Relaxed structures from a DFT study of Au on Nb's site in Nb (Im-3m)

They can include metastable forms and reference structures, such as a clean host or a free molecule. Learned potentials proposed many of the starting structures, and made any amorphous part.

A periodic cell (AuNb215), relaxed in r2SCAN:
216
Lattice="-9.9131 9.9131 9.9131 9.9131 -9.9131 9.9131 9.9131 9.9131 -9.9131" pbc="T T T"
Nb 8.239 8.239 -8.239
Nb 6.598 6.598 -6.598
Nb 9.913 6.614 -6.614
Nb 6.614 9.913 -6.614
Nb 4.957 4.957 -4.957
Nb 8.262 4.958 -4.958
Nb 11.564 4.958 -4.958
Nb 4.958 8.262 -4.958
Nb 8.267 8.267 -4.968
Nb 4.958 11.564 -4.958
Nb 3.315 3.315 -3.315
Nb 6.608 3.301 -3.301
Nb 9.913 3.304 -3.304
Nb 13.218 3.301 -3.301
Nb 3.301 6.608 -3.301
Nb 6.612 6.612 -3.305
Nb 9.913 6.61 -3.306
Nb 3.304 9.913 -3.304
Nb 6.61 9.913 -3.306
Nb 3.301 13.218 -3.301
Nb 1.674 1.674 -1.674
Nb 8.258 1.653 -1.653
Nb 11.569 1.653 -1.653
Nb 4.955 4.955 -1.651
Nb 8.261 4.957 -1.653
Nb 11.566 4.957 -1.653
Nb 1.653 8.258 -1.653
Nb 4.957 8.261 -1.653
Nb 8.26 8.26 -1.655
Nb 1.653 11.569 -1.653
Nb 4.957 11.566 -1.653
Nb 4.945 1.646 -1.646
Nb 14.881 1.646 -1.646
Nb 1.646 4.945 -1.646
Nb 1.646 14.881 -1.646
Au 0 0 0
Nb 3.29 0 0
Nb 6.624 0 0
Nb 9.913 0 0
Nb 13.202 0 0
Nb 16.536 0 0
Nb 0 3.29 0
Nb 3.3 3.3 0
Nb 6.607 3.304 0
Nb 9.913 3.305 0
Nb 13.219 3.304 0
Nb 0 6.624 0
Nb 3.304 6.607 0
Nb 6.609 6.609 0
Nb 9.913 6.608 0
Nb 0 9.913 0
Nb 3.305 9.913 0
Nb 6.608 9.913 0
Nb 0 13.202 0
Nb 3.304 13.219 0
Nb 0 16.536 0
Nb 4.945 -1.646 1.646
Nb 14.881 -1.646 1.646
Nb 4.945 1.646 1.646
Nb 14.881 1.646 1.646
Nb -1.646 4.945 1.646
Nb 1.646 4.945 1.646
Nb -1.646 14.881 1.646
Nb 1.646 14.881 1.646
Nb 1.674 -1.674 1.674
Nb 8.258 -1.653 1.653
Nb 11.569 -1.653 1.653
Nb -1.674 1.674 1.674
Nb 1.674 1.674 1.674
Nb 8.258 1.653 1.653
Nb 11.569 1.653 1.653
Nb 4.955 4.955 1.651
Nb 8.261 4.957 1.653
Nb 11.566 4.957 1.653
Nb -1.653 8.258 1.653
Nb 1.653 8.258 1.653
Nb 4.957 8.261 1.653
Nb 8.26 8.26 1.655
Nb -1.653 11.569 1.653
Nb 1.653 11.569 1.653
Nb 4.957 11.566 1.653
Nb 3.315 -3.315 3.315
Nb 6.608 -3.301 3.301
Nb 9.913 -3.304 3.304
Nb 13.218 -3.301 3.301
Nb 0 0 3.29
Nb 3.3 0 3.3
Nb 6.607 0 3.304
Nb 9.913 0 3.305
Nb 13.219 0 3.304
Nb -3.315 3.315 3.315
Nb 0 3.3 3.3
Nb 3.315 3.315 3.315
Nb 6.608 3.301 3.301
Nb 9.913 3.304 3.304
Nb 13.218 3.301 3.301
Nb -3.301 6.608 3.301
Nb 0 6.607 3.304
Nb 3.301 6.608 3.301
Nb 6.612 6.612 3.305
Nb 9.913 6.61 3.306
Nb -3.304 9.913 3.304
Nb 0 9.913 3.305
Nb 3.304 9.913 3.304
Nb 6.61 9.913 3.306
Nb -3.301 13.218 3.301
Nb 0 13.219 3.304
Nb 3.301 13.218 3.301
Nb 1.646 -1.646 4.945
Nb -1.646 1.646 4.945
Nb 1.646 1.646 4.945
Nb 4.957 -4.957 4.957
Nb 8.262 -4.958 4.958
Nb 11.564 -4.958 4.958
Nb 4.955 -1.651 4.955
Nb 8.261 -1.653 4.957
Nb 11.566 -1.653 4.957
Nb 4.955 1.651 4.955
Nb 8.261 1.653 4.957
Nb 11.566 1.653 4.957
Nb -4.957 4.957 4.957
Nb -1.651 4.955 4.955
Nb 1.651 4.955 4.955
Nb 4.957 4.957 4.957
Nb 8.262 4.958 4.958
Nb 11.564 4.958 4.958
Nb -4.958 8.262 4.958
Nb -1.653 8.261 4.957
Nb 1.653 8.261 4.957
Nb 4.958 8.262 4.958
Nb 8.267 8.267 4.968
Nb -4.958 11.564 4.958
Nb -1.653 11.566 4.957
Nb 1.653 11.566 4.957
Nb 4.958 11.564 4.958
Nb 6.598 -6.598 6.598
Nb 9.913 -6.614 6.614
Nb 3.301 -3.301 6.608
Nb 6.612 -3.305 6.612
Nb 9.913 -3.306 6.61
Nb 0 0 6.624
Nb 3.304 0 6.607
Nb 6.609 0 6.609
Nb 9.913 0 6.608
Nb -3.301 3.301 6.608
Nb 0 3.304 6.607
Nb 3.301 3.301 6.608
Nb 6.612 3.305 6.612
Nb 9.913 3.306 6.61
Nb -6.598 6.598 6.598
Nb -3.305 6.612 6.612
Nb 0 6.609 6.609
Nb 3.305 6.612 6.612
Nb 6.598 6.598 6.598
Nb 9.913 6.614 6.614
Nb -6.614 9.913 6.614
Nb -3.306 9.913 6.61
Nb 0 9.913 6.608
Nb 3.306 9.913 6.61
Nb 6.614 9.913 6.614
Nb 8.239 -8.239 8.239
Nb -8.239 8.239 8.239
Nb 8.239 8.239 8.239
Nb 4.958 -4.958 8.262
Nb 8.267 -4.968 8.267
Nb 1.653 -1.653 8.258
Nb 4.957 -1.653 8.261
Nb 8.26 -1.655 8.26
Nb -1.653 1.653 8.258
Nb 1.653 1.653 8.258
Nb 4.957 1.653 8.261
Nb 8.26 1.655 8.26
Nb -4.958 4.958 8.262
Nb -1.653 4.957 8.261
Nb 1.653 4.957 8.261
Nb 4.958 4.958 8.262
Nb 8.267 4.968 8.267
Nb -4.968 8.267 8.267
Nb -1.655 8.26 8.26
Nb 1.655 8.26 8.26
Nb 4.968 8.267 8.267
Nb 6.614 -6.614 9.913
Nb 3.304 -3.304 9.913
Nb 6.61 -3.306 9.913
Nb 0 0 9.913
Nb 3.305 0 9.913
Nb 6.608 0 9.913
Nb -3.304 3.304 9.913
Nb 0 3.305 9.913
Nb 3.304 3.304 9.913
Nb 6.61 3.306 9.913
Nb -6.614 6.614 9.913
Nb -3.306 6.61 9.913
Nb 0 6.608 9.913
Nb 3.306 6.61 9.913
Nb 6.614 6.614 9.913
Nb 4.958 -4.958 11.564
Nb 1.653 -1.653 11.569
Nb 4.957 -1.653 11.566
Nb -1.653 1.653 11.569
Nb 1.653 1.653 11.569
Nb 4.957 1.653 11.566
Nb -4.958 4.958 11.564
Nb -1.653 4.957 11.566
Nb 1.653 4.957 11.566
Nb 4.958 4.958 11.564
Nb 3.301 -3.301 13.218
Nb 0 0 13.202
Nb 3.304 0 13.219
Nb -3.301 3.301 13.218
Nb 0 3.304 13.219
Nb 3.301 3.301 13.218
Nb 1.646 -1.646 14.881
Nb -1.646 1.646 14.881
Nb 1.646 1.646 14.881
Nb 0 0 16.536
